Relaxed structures from a DFT study of these cases:
- rutile TiO2 with 2 Dy for Ti and 1 O vacancy in 16 formula units; lowest arrangement found, stress-free
- anatase TiO2 with 2 Dy for Ti and 1 O vacancy in 16 formula units; lowest arrangement found, stress-free
- α-PbO2-type TiO2 with 2 Dy for Ti and 1 O vacancy in 16 formula units; lowest arrangement found, stress-free
- brookite TiO2 with 2 Dy for Ti and 1 O vacancy in 16 formula units; lowest arrangement found, stress-free

They can include metastable forms, forms that only their symmetry keeps from distorting, and reference structures, such as a clean host or a free molecule. Many lattices were held, and may come from another functional. Learned potentials proposed many of the starting structures, and made any amorphous part.

A crystal, started in the rutile structure (2 Dy, 31 O and 14 Ti atoms), loosely relaxed in PBEsol with the lattice free:
47
Lattice="4.7949 4.8142 6.0734 4.7903 4.7819 -6.0445 -4.5347 4.5209 -6.0483" pbc="T T T"
O 1.137 8.54 -10.751
Ti 2.514 7.212 -7.587
O 1.064 8.452 -7.395
Ti 0.248 4.834 -6.062
O 1.458 6.159 -6.085
O 3.305 7.956 -6.05
Dy 4.915 9.524 -6.036
O 1.779 10.694 -5.955
O 3.598 12.5 -6.043
O 3.701 5.658 -4.928
O 1.014 3.789 -4.598
O -0.779 5.634 -4.572
Ti 2.507 7.133 -4.5
O 1.03 8.415 -4.4
O 6.016 8.622 -4.291
O 3.961 10.343 -4.239
Ti 0.267 4.853 -3.094
O 1.671 6.04 -3.074
O -1.449 3.257 -2.995
O 3.262 3.293 -3.035
Dy 4.608 5.102 -3.031
O 6.375 6.436 -3.015
O 3.527 7.706 -3.049
O 6.323 11.062 -3.001
Ti 5.151 9.657 -2.949
O -0.752 5.775 -1.779
O 1.027 3.762 -1.738
Ti 2.428 2.484 -1.556
O 1.107 8.485 -1.615
O 5.897 8.607 -1.452
O 4.005 10.345 -1.49
Ti 2.595 7.24 -1.359
Ti 6.993 7.015 -1.317
O 3.823 5.766 -1.128
O 1.351 1.55 -0.082
Ti 9.404 9.436 -0.07
O 3.214 3.317 0.007
O 1.64 6.364 0.041
O 3.445 8.108 0.036
Ti 4.63 4.64 0.09
Ti 2.197 2.233 1.324
Ti 2.532 7.263 1.503
O 3.857 5.715 1.6
Ti 7.249 7.266 1.576
Ti 4.95 5.144 3.034
O 6.254 6.356 3.041
O 3.805 5.653 4.458

A crystal, started in the rutile structure (2 Dy, 31 O and 14 Ti atoms), relaxed in PBEsol with the lattice free:
47
Lattice="4.5354 4.5242 6.0827 4.492 4.5438 -6.0646 -4.7872 4.7943 -6.098" pbc="T T T"
O 0.676 8.499 -10.599
O -1.638 7.959 -9.076
Dy 2.087 6.55 -7.662
O 0.757 8.46 -7.69
Ti 0.006 9.11 -6.243
O -3.347 6.157 -6.106
O -1.563 8.001 -6.11
Ti 4.493 4.581 -5.977
O 3.08 7.715 -5.977
O 1.122 6.051 -5.753
O 2.983 12.463 -5.757
O 5.315 8.223 -4.569
O 0.782 8.417 -4.562
O 3.432 10.01 -4.617
O 0.848 3.722 -4.503
O -1.082 5.517 -4.524
O 3.607 5.468 -4.537
Ti 2.143 6.985 -4.535
O 5.72 10.526 -3.455
O -1.388 3.111 -3.271
O -1.478 8.064 -3.339
Ti -0.222 4.658 -3.191
O 5.848 5.955 -3.191
Ti 4.276 9.292 -3.16
Ti 4.468 4.675 -3.052
O 1.301 5.986 -2.978
O 3.053 7.784 -2.959
O 1.125 10.63 -2.97
Ti 0.13 8.993 -2.835
O 3.509 10.199 -1.562
Ti 2.189 2.387 -1.504
O 0.844 3.627 -1.47
O -0.979 5.408 -1.548
O 3.71 5.422 -1.481
Ti 2.245 6.686 -1.512
Dy 6.85 6.916 -1.483
O 5.433 8.655 -1.503
O 0.77 8.183 -1.387
Ti -0.156 4.602 -0.072
O 3.113 7.761 -0.055
Ti 4.293 9.283 -0.138
O 1.351 5.964 -0.019
O 5.731 5.905 0.239
Ti 1.973 7.203 1.423
Ti 2.175 2.429 1.477
Ti 6.632 6.916 1.621
O 3.781 5.103 4.567

A crystal, started in the rutile structure (2 Dy, 31 O and 14 Ti atoms), relaxed in r2SCAN+rVV10 with the lattice free:
47
Lattice="4.5332 4.5267 6.1028 4.4909 4.5454 -6.0848 -4.7691 4.7803 -6.1175" pbc="T T T"
O 0.694 8.479 -10.637
O -1.616 7.943 -9.106
Dy 2.114 6.574 -7.69
O 0.773 8.467 -7.707
Ti 0.017 9.1 -6.249
O -3.328 6.142 -6.126
O -1.553 7.995 -6.129
Ti 4.493 4.574 -6
O 3.09 7.722 -5.981
O 1.132 6.053 -5.79
O 3.002 12.445 -5.791
O 3.6 5.462 -4.554
O 5.317 8.22 -4.586
O 0.79 8.402 -4.574
O 3.437 10.018 -4.625
O 0.866 3.729 -4.527
O -1.072 5.519 -4.534
Ti 2.157 6.957 -4.547
O 5.736 10.516 -3.453
O -1.364 3.104 -3.3
O -1.472 8.061 -3.34
Ti -0.203 4.653 -3.198
O 5.839 5.952 -3.211
Ti 4.284 9.286 -3.165
Ti 4.467 4.667 -3.06
O 1.308 5.986 -2.989
O 3.058 7.783 -2.975
O 1.136 10.623 -2.984
Ti 0.138 8.987 -2.85
O -0.972 5.392 -1.552
O 3.512 10.199 -1.563
Ti 2.189 2.377 -1.507
O 0.844 3.622 -1.483
O 3.708 5.429 -1.498
Ti 2.255 6.695 -1.514
Dy 6.825 6.902 -1.488
O 5.415 8.639 -1.509
O 0.783 8.176 -1.399
Ti -0.146 4.596 -0.066
O 3.118 7.76 -0.054
Ti 4.303 9.282 -0.131
O 1.365 5.953 -0.02
O 5.708 5.911 0.252
Ti 1.983 7.18 1.427
Ti 2.184 2.42 1.484
Ti 6.646 6.915 1.626
O 3.784 5.111 4.592

A crystal, started in the rutile structure (2 Dy, 31 O and 14 Ti atoms), relaxed in LDA with the lattice free:
47
Lattice="4.4897 4.4884 6.0351 4.4587 4.5026 -6.0222 -4.711 4.7229 -6.0461" pbc="T T T"
O 0.73 8.417 -10.517
O -1.577 7.858 -9.013
Dy 2.06 6.44 -7.604
O 0.788 8.35 -7.645
Ti 0.052 9.008 -6.198
Ti -0.238 4.708 -6.119
O -3.298 6.089 -6.065
O -1.513 7.905 -6.066
Ti 4.299 9.055 -6.071
O 3.076 7.616 -5.957
Ti 4.475 4.539 -5.943
O 1.113 5.991 -5.693
O 3.011 12.33 -5.693
O 3.386 9.91 -4.584
O 0.845 3.686 -4.487
O -1.08 5.44 -4.486
O 3.583 5.424 -4.502
Ti 2.174 6.891 -4.5
O 5.266 8.144 -4.532
O 0.821 8.338 -4.539
O 5.65 10.434 -3.444
O -1.41 7.969 -3.343
O -1.344 3.039 -3.228
O 5.802 5.92 -3.151
Ti -0.194 4.579 -3.126
Ti 4.245 9.194 -3.109
Ti 4.453 4.628 -3.026
O 1.289 5.926 -2.963
O 3.032 7.705 -2.926
O 1.136 10.513 -2.947
Ti 0.186 8.879 -2.822
Ti 2.189 2.375 -1.5
O 0.838 3.611 -1.492
O -0.964 5.359 -1.532
O 3.677 5.358 -1.469
Ti 2.228 6.604 -1.491
Dy 6.82 6.919 -1.484
O 5.403 8.623 -1.508
O 3.467 10.095 -1.533
O 0.801 8.086 -1.35
O 3.12 7.656 -0.056
O 1.347 5.887 -0.006
O 5.687 5.873 0.2
Ti 1.989 7.116 1.416
Ti 2.165 2.391 1.46
Ti 6.586 6.831 1.596
O 3.733 5.016 4.515

A crystal, started in the columbite structure (2 Dy, 31 O and 14 Ti atoms), loosely relaxed in PBEsol with the lattice free:
47
Lattice="4.5888 5.4751 -0.0948 4.6706 -5.5424 -0.0861 0.1968 0.0076 -9.9954" pbc="T T T"
O 8.225 -0.63 -9.779
O 3.634 -0.659 -9.634
O 3.406 2.092 -9.585
O 3.591 -3.381 -9.515
Ti 4.81 -4.532 -8.816
Ti 6.953 -1.859 -8.846
Ti 2.462 -1.841 -8.815
Ti 4.59 0.935 -8.82
O 6.071 -3.428 -8.032
O 1.21 -0.662 -7.999
O 5.805 -0.707 -7.963
O 5.968 2.039 -8.027
O 8.367 0.595 -7.28
O 3.489 -2.15 -7.151
O 3.483 3.404 -7.202
O 3.702 0.629 -7.113
Ti 6.99 1.636 -6.556
Ti 4.849 4.451 -6.46
Ti 4.765 -1.044 -6.364
Ti 2.511 1.819 -6.301
O 5.95 -2.219 -5.653
O 6.088 3.314 -5.655
O 1.347 0.612 -5.455
O 5.89 0.547 -5.416
O 8.695 -0.704 -4.921
O 3.541 -3.479 -4.75
O 3.788 -0.721 -4.652
O 3.486 2.078 -4.708
Ti 4.851 -4.571 -4.08
Ti 2.668 -2.063 -4.004
Dy 7.08 -1.597 -3.826
Ti 4.673 0.964 -3.844
O 5.823 2.321 -3.257
O 5.937 -3.524 -3.008
O 5.737 -0.281 -2.67
O 8.578 0.157 -2.598
O 3.442 -2.07 -2.286
O 3.434 0.62 -2.214
O 3.374 3.243 -1.899
Dy 6.971 1.503 -1.512
Ti 2.272 1.728 -1.316
Ti 4.579 -0.895 -1.245
Ti 4.467 4.467 -1.079
O 5.796 -2.112 -0.499
O 5.847 3.372 -0.524
O 0.936 0.66 -0.419
O 5.422 0.588 -0.317

A crystal, started in the columbite structure (2 Dy, 31 O and 14 Ti atoms), loosely relaxed in PBEsol with the lattice free:
47
Lattice="4.6126 5.4649 0.0514 4.6433 -5.49 0.1046 -0.1691 0.0475 -9.8926" pbc="T T T"
O 3.154 -3.09 -9.739
O 5.789 -2.462 -9.518
O 8.042 -0.497 -9.39
O 3.324 2.128 -9.327
O 3.32 -0.53 -9.17
Ti 2.132 -1.781 -8.585
Dy 4.528 -4.205 -8.511
Ti 4.5 0.951 -8.525
Ti 7.079 -1.638 -8.423
O 0.944 -0.62 -7.723
O 5.825 2.039 -7.709
O 5.618 -0.712 -7.62
O 3.45 -2.297 -7.082
O 3.23 3.268 -6.904
O 3.485 0.622 -6.849
O 7.982 0.469 -6.744
Ti 4.594 -1.083 -6.081
Ti 6.802 1.682 -6.052
Ti 4.545 4.526 -6.076
Ti 2.436 1.725 -5.819
O 0.946 0.668 -5.333
O 5.771 3.34 -5.323
O 5.843 -2.193 -5.222
O 5.559 0.576 -5.233
O 3.265 -3.442 -4.51
O 3.469 -0.696 -4.516
O 8.149 -0.708 -4.336
O 3.307 2.035 -4.316
Ti 2.195 -1.799 -3.731
Ti 4.541 -4.436 -3.544
Ti 6.953 -1.801 -3.468
Ti 4.633 0.771 -3.528
O 0.937 -0.616 -2.923
O 5.678 -0.65 -2.85
O 5.684 2.065 -2.8
O 5.768 -3.319 -2.561
O 3.095 -2.199 -2.211
O 3.524 0.59 -1.96
O 8.114 0.632 -1.965
O 3.213 3.419 -1.916
Ti 6.799 1.759 -1.202
Ti 4.686 4.546 -1.205
Ti 2.403 1.732 -1.108
Dy 4.631 -1.348 -0.987
O 1.125 0.546 -0.537
O 5.775 3.394 -0.293
O 5.707 0.587 -0.216

A crystal, started in the columbite structure (2 Dy, 31 O and 14 Ti atoms), loosely relaxed in PBEsol with the lattice free:
47
Lattice="4.7072 5.4012 -0.1138 4.6759 -5.3735 -0.1617 0.2978 -0.0394 -9.949" pbc="T T T"
O 8.744 -0.585 -9.755
O 3.772 -3.187 -9.73
O 3.739 2.155 -9.545
Ti 5.24 1.073 -9.067
Ti 7.564 -1.69 -8.942
Dy 2.662 -1.266 -8.931
Ti 4.845 -4.282 -8.736
O 6.21 -0.516 -8.338
O 6.221 2.221 -8.098
O 5.957 -2.966 -7.963
O 4.05 0.28 -7.783
O 1.31 -0.27 -7.496
O 8.436 0.72 -7.3
O 3.693 3.352 -7.132
O 3.657 -2.048 -7.023
Ti 5.278 -1.219 -6.861
Ti 7.292 1.935 -6.466
Dy 2.641 1.365 -6.366
Ti 4.852 4.55 -6.204
O 5.89 0.562 -5.818
O 6.168 -2.089 -5.489
O 6.099 3.314 -5.531
O 1.031 0.57 -5.117
O 3.482 -3.311 -4.667
O 8.376 -0.641 -4.713
O 3.611 -0.456 -4.549
O 3.708 2.049 -4.491
Ti 5.101 0.8 -4.218
Ti 7.308 -1.957 -3.989
Ti 4.736 -4.416 -3.772
Ti 2.449 -1.664 -3.82
O 5.815 -0.671 -3.117
O 6.132 1.964 -3.149
O 6.139 -3.451 -2.911
O 1.135 -0.689 -2.802
O 3.536 -2.077 -2.296
O 8.423 0.636 -2.257
O 3.492 3.188 -2.063
Ti 4.965 -1.052 -1.547
Ti 7.104 1.819 -1.518
Ti 4.683 4.397 -1.409
Ti 2.353 1.587 -1.079
O 3.565 0.015 -0.757
O 5.958 0.594 -0.711
O 5.932 3.239 -0.733
O 6.049 -2.132 -0.572
O 1.151 0.595 -0.092

A crystal, started in the columbite structure (2 Dy, 31 O and 14 Ti atoms), loosely relaxed in PBEsol with the lattice free:
47
Lattice="4.7279 5.441 0.0477 4.6291 -5.3607 -0.3209 0.2976 -0.3293 -9.9503" pbc="T T T"
O 3.623 -3.425 -9.652
O 3.755 2.001 -9.639
O 3.856 -0.847 -9.549
Ti 5.101 -4.527 -9.123
Dy 7.289 -1.459 -9.07
Ti 2.552 -1.961 -8.725
Ti 4.84 0.811 -8.667
O 6.11 -3.406 -8.171
O 6.062 1.989 -8.052
O 1.288 -0.835 -8.044
O 8.534 0.196 -7.825
O 5.886 -0.579 -7.558
O 3.545 -2.309 -7.135
O 3.709 0.431 -7.07
O 3.681 3.047 -6.97
Dy 7.19 1.179 -6.334
Ti 2.623 1.673 -6.25
Ti 4.655 -1.124 -6.241
Ti 4.859 4.268 -6.225
O 1.184 0.44 -5.633
O 5.874 -2.428 -5.473
O 6.043 3.088 -5.333
O 8.271 -0.669 -5.184
O 5.805 0.104 -5.011
O 3.547 -0.859 -4.6
O 3.48 1.82 -4.592
Ti 5.205 -4.236 -4.371
O 3.521 -3.566 -4.436
Ti 6.838 -1.484 -4.009
Ti 2.413 -2.037 -3.875
Ti 4.729 0.888 -3.601
O 6.095 -3.162 -3.167
O 1.015 -0.494 -3.044
O 5.639 -0.661 -2.774
O 6.009 1.986 -2.773
O 3.472 3.554 -2.271
O 3.313 -2.193 -2.126
O 3.617 0.666 -2.05
Ti 4.867 4.492 -1.425
Ti 4.429 -1.008 -1.26
Ti 2.38 1.876 -1.178
Ti 6.977 1.716 -1.075
O 8.137 0.142 -0.838
O 5.793 -2.097 -0.717
O 1.178 0.665 -0.497
O 5.937 3.394 -0.465
O 5.722 0.629 -0.189

A crystal, started in the columbite structure (2 Dy, 31 O and 14 Ti atoms), relaxed in PBEsol with the lattice free:
47
Lattice="4.6758 5.3798 0.1698 4.7233 -5.4155 0.1216 -0.3159 -0.0473 -9.9699" pbc="T T T"
O 3.149 -3.432 -9.477
O 3.452 -0.757 -9.382
O 3.149 1.985 -9.431
O 8.172 -0.749 -9.342
Ti 4.336 -4.565 -8.75
Ti 2.124 -1.814 -8.561
Ti 6.789 -1.768 -8.636
Ti 4.44 0.862 -8.551
O 5.669 -3.415 -7.947
O 0.789 -0.708 -7.898
O 5.511 -0.744 -7.766
O 5.716 1.988 -7.715
O 3.1 -2.081 -6.994
O 3.381 0.644 -6.974
O 3.051 3.271 -6.973
O 8.093 0.52 -6.867
Ti 1.839 1.646 -6.549
Ti 4.312 4.377 -6.171
Ti 6.785 1.617 -6.089
Ti 4.527 -1.08 -6.046
O 0.946 0.421 -5.539
O 5.552 -2.411 -5.373
O 5.587 0.418 -5.38
O 5.424 3.074 -5.116
O 3.021 -3.308 -4.709
O 3.414 -0.656 -4.528
O 8.113 -0.792 -4.382
Ti 2.019 -1.786 -4.013
Dy 4.81 -4.012 -3.603
Dy 4.453 1.164 -3.594
O 2.067 2.254 -3.035
Ti 7.317 -1.239 -2.855
O 1.133 -0.528 -2.909
O 5.659 -0.531 -2.688
O 6.156 2.216 -2.578
O 3.886 -2.419 -1.991
O 8.125 0.305 -1.867
O 3.841 3.19 -1.837
O 3.539 0.416 -1.725
Ti 4.652 -1.054 -1.095
Ti 2.528 1.785 -1.111
Ti 5.025 4.438 -1.093
Ti 7.068 1.715 -1.041
O 1.035 0.765 -0.509
O 6.22 -1.965 -0.339
O 5.808 0.686 -0.2
O 6.222 3.404 -0.211

A crystal, started in the columbite structure (2 Dy, 31 O and 14 Ti atoms), loosely relaxed in r2SCAN+rVV10 with the lattice free:
47
Lattice="4.6712 5.3932 0.162 4.7157 -5.4264 0.1127 -0.2976 -0.0485 -9.9731" pbc="T T T"
O 3.173 -3.429 -9.495
O 3.451 -0.748 -9.397
O 8.169 -0.736 -9.358
O 3.168 1.999 -9.437
Ti 4.35 -4.566 -8.755
Ti 2.138 -1.811 -8.573
Ti 6.796 -1.762 -8.649
Ti 4.456 0.87 -8.56
O 5.676 -3.41 -7.955
O 0.81 -0.7 -7.904
O 5.524 -0.735 -7.781
O 5.72 2.001 -7.729
O 3.116 -2.094 -7.007
O 3.392 0.644 -6.978
O 3.073 3.281 -6.986
O 8.097 0.522 -6.888
Ti 1.856 1.656 -6.548
Ti 4.334 4.386 -6.171
Ti 4.535 -1.082 -6.058
Ti 6.792 1.619 -6.102
O 0.955 0.431 -5.548
O 5.566 -2.405 -5.385
O 5.596 0.42 -5.391
O 5.446 3.091 -5.121
O 3.033 -3.328 -4.715
O 3.415 -0.671 -4.54
O 8.108 -0.799 -4.403
Ti 2.048 -1.812 -3.98
Dy 4.816 -4.025 -3.612
Dy 4.436 1.17 -3.618
O 2.073 2.255 -3.049
Ti 7.304 -1.245 -2.878
O 1.142 -0.546 -2.904
O 5.647 -0.547 -2.702
O 6.135 2.194 -2.585
O 3.841 -2.4 -2.026
O 8.114 0.308 -1.884
O 3.833 3.204 -1.841
O 3.535 0.424 -1.739
Ti 4.637 -1.055 -1.108
Ti 7.057 1.71 -1.051
Ti 2.533 1.789 -1.108
Ti 5.014 4.453 -1.096
O 1.039 0.764 -0.51
O 6.199 -1.977 -0.355
O 5.8 0.677 -0.208
O 6.201 3.402 -0.219

A crystal, started in the columbite structure (2 Dy, 31 O and 14 Ti atoms), loosely relaxed in LDA with the lattice free:
47
Lattice="4.6847 5.2611 0.1699 4.7131 -5.2796 0.1245 -0.3223 -0.0447 -9.866" pbc="T T T"
O 3.08 -3.326 -9.338
O 3.477 -0.721 -9.274
O 3.129 1.925 -9.346
O 8.218 -0.747 -9.2
Ti 4.304 -4.411 -8.648
Ti 2.153 -1.725 -8.456
Ti 6.789 -1.744 -8.526
Ti 4.48 0.892 -8.499
O 5.627 -3.277 -7.927
O 5.52 -0.688 -7.68
O 0.898 -0.505 -7.682
O 5.675 2.031 -7.602
O 3.096 -2.029 -6.903
O 3.402 0.587 -6.876
O 3.003 3.12 -6.904
O 8.127 0.523 -6.738
Ti 1.765 1.296 -6.576
Ti 4.249 4.168 -6.118
Ti 4.578 -1.112 -5.995
Ti 6.768 1.577 -5.997
O 5.491 -2.568 -5.397
O 1.112 0.131 -5.29
O 5.642 0.314 -5.302
O 5.298 2.894 -5.088
O 2.907 -3.146 -4.64
O 3.49 -0.636 -4.469
O 8.112 -0.72 -4.342
Ti 1.908 -1.489 -4.133
Dy 4.75 -3.876 -3.595
Dy 4.499 1.202 -3.568
O 2.006 2.237 -2.998
Ti 7.309 -1.178 -2.82
O 1.124 -0.423 -2.837
O 5.667 -0.453 -2.662
O 6.184 2.324 -2.559
O 3.954 -2.398 -1.894
O 3.861 3.086 -1.875
O 8.102 0.305 -1.819
O 3.531 0.402 -1.733
Ti 4.692 -0.978 -1.081
Ti 2.48 1.736 -1.139
Ti 7.07 1.785 -1.081
Ti 4.993 4.33 -1.073
O 1.001 0.776 -0.505
O 6.278 -1.855 -0.361
O 5.796 0.719 -0.205
O 6.227 3.381 -0.156

A crystal, started in the brookite structure (2 Dy, 31 O and 14 Ti atoms), loosely relaxed in PBEsol with the lattice free:
47
Lattice="-0.0024 5.3598 5.1246 0.0063 5.5087 -5.281 -9.4305 -0.0047 0.0071" pbc="T T T"
Ti -1.012 4.834 -4.438
O -0.014 6.383 -4.334
O -4.587 6.441 -3.63
Ti -5.981 5.16 -3.511
O -2.225 4.74 -2.949
O -2.481 7.579 -2.829
O -7.066 3.599 -2.734
O -7.297 6.204 -2.456
Ti -1.17 8.829 -2.082
Ti -3.546 6.009 -2.001
Ti -1.245 3.222 -1.878
O -4.799 4.707 -1.89
O -9.244 2.026 -1.669
O -9.396 7.453 -1.701
O -0.105 4.693 -1.059
O -4.678 7.376 -1.109
Dy -5.906 3.037 -0.964
Ti -8.219 5.998 -0.788
Ti -5.942 8.68 -0.838
O -4.11 1.643 -0.698
O -2.265 9.405 -0.533
O -2.484 6.023 -0.375
O -2.087 3.269 -0.191
O -6.926 10.423 -0.03
O -7.308 7.596 0.056
O -6.928 4.91 0.163
O -7.38 2.095 0.335
Ti -1.191 4.974 0.564
Dy -3.322 7.852 0.653
O -5.042 9.112 0.754
Ti -3.503 2.446 0.89
O -4.797 3.65 0.924
O -9.316 6.235 0.871
O -0.185 8.821 1.439
O -0.116 3.586 1.632
O -4.682 6.293 1.711
Ti -6.077 4.884 1.839
Ti -8.126 7.622 1.786
Ti -8.274 2.218 1.94
O -2.252 4.743 2.178
O -2.388 7.337 2.568
O -6.988 3.437 2.731
O -7.137 6.246 2.806
Ti -3.607 5.786 3.057
O -4.882 4.516 3.454
O -0.028 4.62 4.181
Ti -8.292 6.002 4.457

A crystal, started in the brookite structure (2 Dy, 31 O and 14 Ti atoms), loosely relaxed in PBEsol with the lattice free:
47
Lattice="-0.0184 5.4086 5.1879 -0.0221 5.5217 -5.3082 -9.3325 0.0351 -0.0031" pbc="T T T"
O -9.255 6.334 -4.432
O -4.643 6.41 -3.58
O -2.272 4.499 -3.17
Ti -5.861 5.034 -3.086
O -2.44 7.699 -3.058
O -7.247 6.106 -2.473
O -6.867 3.335 -2.42
Ti -1.147 8.792 -2.099
Ti -1.313 3.326 -1.931
O -4.773 4.488 -1.766
Dy -3.188 6.021 -1.808
O -9.275 7.422 -1.822
O -9.253 2.059 -1.743
O -0.239 4.795 -1.084
Ti -5.911 8.609 -1.023
O -4.609 1.851 -0.94
O -4.66 7.414 -0.924
Ti -5.871 3.166 -0.71
Ti -8.177 5.984 -0.723
O -2.096 8.9 -0.499
O -2.221 3.532 -0.288
O -2.561 0.578 -0.127
O -7.299 7.696 0.029
O -7.152 1.979 0.149
O -6.846 4.87 0.098
O -2.386 6.278 0.175
Ti -1.127 10.294 0.477
O -5.443 9.446 0.604
Ti -1.281 4.982 0.693
Ti -3.561 2.082 0.765
O -4.818 3.541 0.867
O -9.125 6.252 0.924
Dy -3.563 8.096 0.967
O -0.06 9.006 1.506
O -0.053 3.498 1.559
O -4.646 6.268 1.75
Ti -8.123 7.743 1.713
Ti -5.886 4.949 1.833
Ti -8.195 2.176 1.875
O -2.121 4.836 2.421
O -6.861 3.288 2.66
O -2.475 7.422 2.732
O -7.215 6.034 2.773
Ti -3.464 5.851 3.356
O -4.825 4.531 3.472
O -9.306 4.631 4.186
Ti -8.319 6.24 4.265

A crystal, started in the brookite structure (2 Dy, 31 O and 14 Ti atoms), loosely relaxed in PBEsol with the lattice free:
47
Lattice="0.0429 5.3947 5.1265 -0.0089 5.4598 -5.1954 -9.4181 -0.0272 -0.0464" pbc="T T T"
Ti -1.078 4.859 -4.553
O -9.239 6.196 -4.325
O -4.738 6.35 -3.562
Ti -6.123 5.047 -3.28
O -2.215 4.508 -2.995
O -2.496 7.544 -2.877
O -7.005 3.357 -2.457
O -7.24 6.126 -2.405
O -4.793 4.156 -2.24
Ti -1.176 8.641 -1.993
Ti -1.224 3.242 -1.841
O -9.303 7.3 -1.776
O -9.241 1.892 -1.669
Dy -3.482 5.891 -1.711
O -0.131 4.682 -1
Ti -6.107 8.624 -1.023
O -4.621 1.79 -0.937
Ti -5.901 3.132 -0.811
Ti -8.237 5.892 -0.687
O -4.735 7.535 -0.702
O -2.071 8.901 -0.395
O -2.217 3.483 -0.235
O -2.552 0.598 -0.086
O -6.762 4.84 0.002
O -7.195 2.036 0.086
O -2.364 6.259 0.121
O -7.317 7.556 0.063
O -6.616 10.093 0.123
Ti -3.554 2.074 0.744
O -4.769 3.585 0.728
Ti -1.274 4.968 0.687
O -9.182 6.132 0.921
Dy -3.456 8.086 1.087
O -0.038 8.902 1.545
O -0.072 3.482 1.558
Ti -5.795 4.928 1.746
O -4.549 6.233 1.726
Ti -8.267 2.164 1.756
Ti -8.139 7.615 1.753
O -2.123 4.757 2.389
O -6.871 3.283 2.523
O -7.145 5.992 2.671
O -2.332 7.325 2.732
Ti -3.426 5.784 3.348
O -4.797 4.485 3.427
O -9.356 4.547 4.1
Ti -8.173 5.99 4.248

A crystal, started in the brookite structure (2 Dy, 31 O and 14 Ti atoms), loosely relaxed in PBEsol with the lattice free:
47
Lattice="0.0299 5.5649 5.3328 0.0109 5.354 -5.1088 -9.4351 -0.0341 -0.0173" pbc="T T T"
O -9.391 5.952 -4.239
O -4.719 6.235 -3.508
Ti -5.976 4.981 -3.228
O -2.107 4.566 -2.873
O -2.583 7.621 -2.734
O -7.038 3.127 -2.421
O -7.284 6.115 -2.357
Ti -1.299 3.071 -1.911
Ti -1.204 8.635 -1.853
O -9.378 1.745 -1.67
O -5.122 4.493 -1.656
Dy -3.416 5.801 -1.663
O -9.405 7.22 -1.613
O -0.124 4.587 -0.959
O -4.743 1.859 -0.841
Ti -6.072 3.116 -0.731
Ti -8.323 5.867 -0.643
O -4.625 7.335 -0.578
O -2.333 3.514 -0.276
Ti -5.894 8.623 -0.217
O -2.382 8.991 -0.232
O -2.468 0.751 0.05
O -7.396 2.014 0.186
O -7.005 4.749 0.186
O -2.36 6.291 0.194
O -7.299 7.504 0.302
O -6.938 10.263 0.396
Ti -3.582 2.288 0.729
Ti -1.166 4.88 0.749
Ti -1.321 10.267 0.795
O -4.927 3.584 0.93
Ti -3.434 7.64 0.922
O -9.275 6.138 0.981
O -4.785 9.108 1.157
O -0.088 3.469 1.634
Ti -8.5 1.857 1.69
Ti -5.958 5.051 1.747
O -0.17 8.848 1.729
O -4.687 6.283 1.76
Ti -8.256 7.629 2.012
O -2.027 4.816 2.391
O -2.593 7.564 2.64
O -7.362 5.915 2.826
O -5.427 4.273 3.379
Dy -3.599 5.665 3.658
O -0.087 4.6 4.299
Ti -8.235 5.88 4.485

A crystal, started in the brookite structure (2 Dy, 31 O and 14 Ti atoms), loosely relaxed in PBEsol with the lattice free:
47
Lattice="0.1202 5.4623 5.2209 -0.0333 5.5571 -5.321 -9.3506 -0.0732 -0.1367" pbc="T T T"
Ti -1.336 4.923 -4.688
O -0.02 6.325 -4.427
O -4.596 6.319 -3.695
Ti -5.906 4.976 -3.324
O -2.547 7.645 -3.019
O -2.191 4.853 -2.919
O -7.164 6.238 -2.614
O -6.855 3.435 -2.477
Ti -3.481 6.005 -2.082
O -9.244 1.937 -2.013
Ti -1.137 3.42 -1.953
Ti -1.202 8.673 -1.921
O -4.737 4.668 -1.764
O 0.012 7.29 -1.749
O -0.022 4.66 -1.074
O -4.537 7.479 -1.091
O -4.649 1.805 -1.048
O -0.199 10.03 -1.045
Ti -8.18 5.976 -0.899
Ti -5.907 3.199 -0.832
Ti -5.862 8.728 -0.645
O -2.568 6.187 -0.474
O -2.173 3.2 -0.404
O -2.57 0.57 -0.192
O -7.203 7.676 -0.15
O -2.142 8.802 -0.207
O -6.771 4.882 -0.03
O -7.184 2.159 0.136
O -6.609 10.295 0.252
Ti -3.439 7.634 0.511
Ti -3.492 2.109 0.705
O -9.062 6.354 0.697
O -4.74 3.517 0.797
Dy -1.315 4.946 0.804
O -4.68 8.949 0.901
O 0.002 9.169 1.517
Ti -8.334 1.846 1.639
Ti -5.798 5.03 1.559
O -4.316 6.156 1.654
Ti -8.101 7.766 1.654
O -0.026 3.454 1.825
O -6.913 6.337 2.228
O -2.262 7.498 2.209
O -2.332 4.7 2.741
O -6.265 4.016 3.067
Ti -3.136 6.281 3.215
Dy -7.826 5.76 4.116

A crystal, started in the brookite structure (2 Dy, 31 O and 14 Ti atoms), relaxed in PBEsol with the lattice free:
47
Lattice="-0.1854 5.55 5.2298 -0.0247 5.5333 -5.2121 -9.5026 0.1784 0.1443" pbc="T T T"
Ti -1.294 5.085 -4.58
O -9.506 6.579 -3.982
O -4.617 6.387 -3.21
O -2.278 4.756 -2.874
Ti -6.141 5.38 -2.793
O -2.5 7.43 -2.278
O -6.98 3.687 -2.181
O -7.339 6.552 -2.136
Ti -1.077 3.302 -1.944
Ti -3.371 5.802 -1.903
Ti -1.373 8.855 -1.762
O -9.308 2.222 -1.572
O -4.927 4.833 -1.389
O -9.446 7.753 -1.443
O -0.106 4.813 -0.992
O -4.781 2.195 -0.766
Ti -6.228 9.137 -0.56
Ti -8.487 6.379 -0.418
O -2.056 3.517 -0.325
Ti -6.153 3.628 -0.337
O -4.802 8.069 -0.291
O -2.591 0.667 -0.123
O -2.707 6.071 -0.041
O -2.279 8.887 -0.035
O -7.077 5.217 0.328
O -7.519 8.02 0.371
O -7.331 2.434 0.528
O -6.749 10.505 0.658
Ti -1.204 4.863 0.753
Ti -3.39 7.532 0.782
Dy -3.454 2.591 1.101
O -9.549 6.575 1.115
O -5.154 3.902 1.188
O -0.095 3.641 1.689
O -0.231 9.246 1.67
O -4.742 6.555 1.841
Ti -8.463 2.406 2.097
Ti -6.138 5.308 2.083
Ti -8.376 8.147 2.058
O -2.36 4.414 2.2
O -2.645 7.639 2.554
O -7.365 6.553 2.704
O -7.171 3.793 3.09
Ti -3.959 6.531 3.642
O -5.104 5.04 3.773
O -0.473 4.775 4.295
Dy -8.238 6.194 4.655
